Relaxed structures: Pnma BaCO3(001) on P63/mmc MoS2(0001)

1 cell of BaCO3(001) on 4 of MoS2(0001), with [010] along [1-100]; the film is strained by +3.3% and +1.2% in the plane and −2.1% along its normal. The learned potential PET-MAD placed the film on the substrate, for up to three pairs of terminations. DFT then relaxed up to 6 Å on each side of the interface, with the rest of the substrate held and the rest of the film rigid, and the same atoms of each slab alone.

The interface (10 Ba, 10 C, 16 Mo, 30 O and 32 S atoms), relaxed in r2SCAN+rVV10:
98
Lattice="0 5.4989 0 -6.3495 0 0 0 0 60.48" pbc="T T F"
S -4.763 0.918 7.89
S -1.589 0.918 7.89
S -3.176 3.667 7.89
S -0.001 3.667 7.89
Mo -3.177 1.833 9.445
Mo -0.002 1.833 9.445
Mo -4.764 4.583 9.445
Mo -1.59 4.583 9.445
S -4.764 0.918 11.001
S -1.589 0.918 11.001
S -3.177 3.668 11.001
S -0.002 3.668 11.001
S -3.175 1.833 14.051
S 0 1.833 14.051
S -4.762 4.582 14.051
S -1.587 4.582 14.051
Mo -4.762 0.916 15.606
Mo -1.587 0.916 15.606
Mo -3.175 3.666 15.606
Mo 0 3.666 15.606
S -3.175 1.833 17.162
S 0 1.833 17.162
S -4.762 4.582 17.162
S -1.587 4.582 17.162
S -4.762 0.916 20.252
S -1.587 0.916 20.252
S -3.175 3.666 20.252
S 0 3.666 20.252
Mo -3.175 1.833 21.808
Mo 0 1.833 21.808
Mo -4.762 4.582 21.808
Mo -1.587 4.582 21.808
S -4.762 0.916 23.363
S -1.587 0.916 23.363
S -3.175 3.666 23.363
S 0 3.666 23.363
S -6.346 1.827 26.43
S -3.171 1.827 26.433
S -4.762 4.572 26.439
S -1.585 4.571 26.436
Mo -4.763 0.915 27.987
Mo -1.579 0.91 27.985
Mo -0.003 3.649 27.994
Mo -3.17 3.656 27.992
S -3.164 1.823 29.541
S -4.768 4.574 29.533
S -1.583 4.577 29.546
S -6.348 1.821 29.556
O -4.404 2.668 32.323
Ba -3.41 5.405 32.516
O -1.492 1.531 33.179
O -1.492 3.782 33.206
C -4.57 2.659 33.581
C -1.435 2.649 33.815
O -4.626 1.537 34.242
O -4.619 3.771 34.26
O -1.309 2.634 35.108
Ba -0.318 5.407 35.154
Ba -3.572 2.636 36.614
O -2.566 5.356 36.684
O -5.456 0.961 37.521
O -5.854 4.266 37.495
C -2.487 5.359 37.968
C -5.664 5.36 38.165
O -2.282 0.961 38.611
O -2.674 4.263 38.637
Ba -0.396 2.615 39.504
O -5.724 5.356 39.454
O -4.515 2.632 41.043
Ba -3.494 5.365 40.994
O -1.613 1.523 41.887
O -1.204 3.718 41.859
C -4.575 2.624 42.332
C -1.4 2.624 42.53
O -4.781 1.523 42.974
O -4.388 3.716 43.004
O -1.34 2.63 43.82
Ba -0.318 5.368 43.87
Ba -3.57 2.618 45.36
O -2.549 5.353 45.409
O -5.854 4.266 46.226
O -5.456 0.961 46.251
C -2.487 5.359 46.699
C -5.664 5.36 46.896
O -2.282 0.961 47.342
O -2.674 4.263 47.368
O -5.74 5.357 48.179
Ba -0.402 2.635 48.25
O -4.463 2.638 49.723
Ba -3.487 5.399 49.695
O -1.455 1.523 50.667
O -1.439 3.756 50.651
C -4.624 2.646 51.01
C -1.376 2.643 51.328
O -4.71 1.526 51.637
O -4.685 3.776 51.626
Ba -0.23 5.387 52.374
O -1.173 2.651 52.579

The strained slab of Pnma BaCO3(001) alone (10 Ba, 10 C and 30 O atoms), relaxed in r2SCAN+rVV10:
50
Lattice="0 5.4989 0 -6.3495 0 0 0 0 33.6" pbc="T T F"
O -4.351 2.66 6.663
Ba -3.408 5.398 6.849
O -1.518 1.529 7.584
O -1.51 3.781 7.601
C -4.544 2.652 7.917
C -1.443 2.65 8.214
O -4.614 1.531 8.579
O -4.609 3.767 8.592
O -1.289 2.641 9.503
Ba -0.308 5.408 9.529
Ba -3.571 2.639 10.978
O -2.562 5.361 11.053
O -5.451 0.965 11.889
O -5.849 4.269 11.864
C -2.482 5.363 12.337
C -5.658 5.364 12.534
O -2.277 0.964 12.979
O -2.668 4.267 13.006
O -5.719 5.36 13.823
Ba -0.391 2.619 13.873
O -4.509 2.635 15.412
Ba -3.488 5.369 15.363
O -1.198 3.722 16.228
O -1.607 1.527 16.256
C -4.57 2.627 16.7
C -1.395 2.628 16.898
O -4.776 1.526 17.342
O -4.383 3.72 17.372
O -1.335 2.633 18.188
Ba -0.312 5.372 18.239
Ba -3.565 2.621 19.728
O -2.544 5.357 19.778
O -5.451 0.965 20.62
O -5.849 4.269 20.595
C -2.482 5.363 21.067
C -5.658 5.364 21.265
O -2.277 0.964 21.71
O -2.668 4.267 21.736
O -5.735 5.361 22.547
Ba -0.397 2.638 22.619
O -4.458 2.642 24.092
Ba -3.482 5.403 24.064
O -1.45 1.527 25.035
O -1.434 3.759 25.02
C -4.619 2.65 25.379
C -1.371 2.647 25.697
O -4.705 1.53 26.006
O -4.68 3.78 25.994
Ba -0.225 5.391 26.742
O -1.168 2.654 26.948
